Relaxed structures: P63/mmc NbSe2(0001) on P63/mmc Ti2AlN(0001)

3 cells of NbSe2(0001) on 4 of Ti2AlN(0001), with [01-10] along [11-20]; the film is strained by −0.9% and −0.9% in the plane and +0.6% along its normal. The learned potential PET-MAD placed the film on the substrate, for up to three pairs of terminations. DFT then relaxed up to 6 Å on each side of the interface, with the rest of the substrate held and the rest of the film rigid, and the same atoms of each slab alone.

The interface (8 Al, 8 N, 6 Nb, 12 Se and 16 Ti atoms), relaxed in r2SCAN+rVV10:
50
Lattice="5.9503 0 0 -2.9751 5.1531 0 0 0 38.4" pbc="T T F"
Al 0.001 1.715 7.626
Al 2.976 1.715 7.626
Al -1.486 4.291 7.626
Al 1.489 4.291 7.626
Ti 1.487 0.858 9.854
Ti 4.462 0.858 9.854
Ti 0 3.434 9.854
Ti 2.975 3.434 9.854
N 2.974 0.001 11.025
N 5.949 0.001 11.025
N 1.486 2.577 11.025
N 4.462 2.577 11.025
Ti -0.001 1.718 12.187
Ti 2.974 1.718 12.187
Ti -1.489 4.294 12.187
Ti 1.487 4.294 12.187
Al 1.488 0.859 14.393
Al 4.463 0.859 14.393
Al 0 3.435 14.393
Al 2.975 3.435 14.393
Ti 0.014 1.72 16.622
Ti 2.969 1.718 16.62
Ti -1.485 4.292 16.647
Ti 1.493 4.278 16.622
N 2.964 0.002 17.8
N -1.481 2.581 17.797
N 1.489 2.574 17.773
N 2.975 5.141 17.798
Ti 4.458 0.86 18.852
Ti 1.45 0.886 18.981
Ti 0.026 3.449 18.976
Ti 2.966 3.397 18.977
Se 1.486 2.58 21.043
Se -1.486 4.295 21.001
Se 4.463 0.862 21.286
Nb 0.535 0.859 22.857
Nb 3.454 2.613 22.856
Nb 0.473 4.269 22.86
Se 4.463 0.863 24.509
Se 1.487 2.58 24.519
Se -1.489 4.297 24.519
Se 2.473 0.855 27.541
Se -0.502 2.573 27.541
Se 2.473 4.291 27.541
Nb 0.492 0.857 29.2
Nb 3.467 2.574 29.2
Nb 0.492 4.292 29.2
Se 2.475 0.856 30.88
Se -0.5 2.573 30.88
Se 2.475 4.291 30.88

The strained slab of P63/mmc NbSe2(0001) alone (6 Nb and 12 Se atoms), relaxed in r2SCAN+rVV10:
18
Lattice="5.9503 0 0 -2.9751 5.1531 0 0 0 23.04" pbc="T T F"
Se 4.458 0.851 6.674
Se 1.483 2.568 6.673
Se -1.492 4.286 6.674
Nb 0.494 0.859 8.353
Nb 3.471 2.577 8.354
Nb 0.495 4.294 8.353
Se 4.46 0.856 10.016
Se 1.485 2.574 10.016
Se -1.49 4.292 10.016
Se 2.454 0.851 12.993
Se -0.521 2.568 12.993
Se 2.454 4.286 12.993
Nb 0.473 0.852 14.652
Nb 3.448 2.57 14.652
Nb 0.473 4.287 14.652
Se 2.456 0.851 16.332
Se -0.519 2.569 16.332
Se 2.456 4.286 16.332
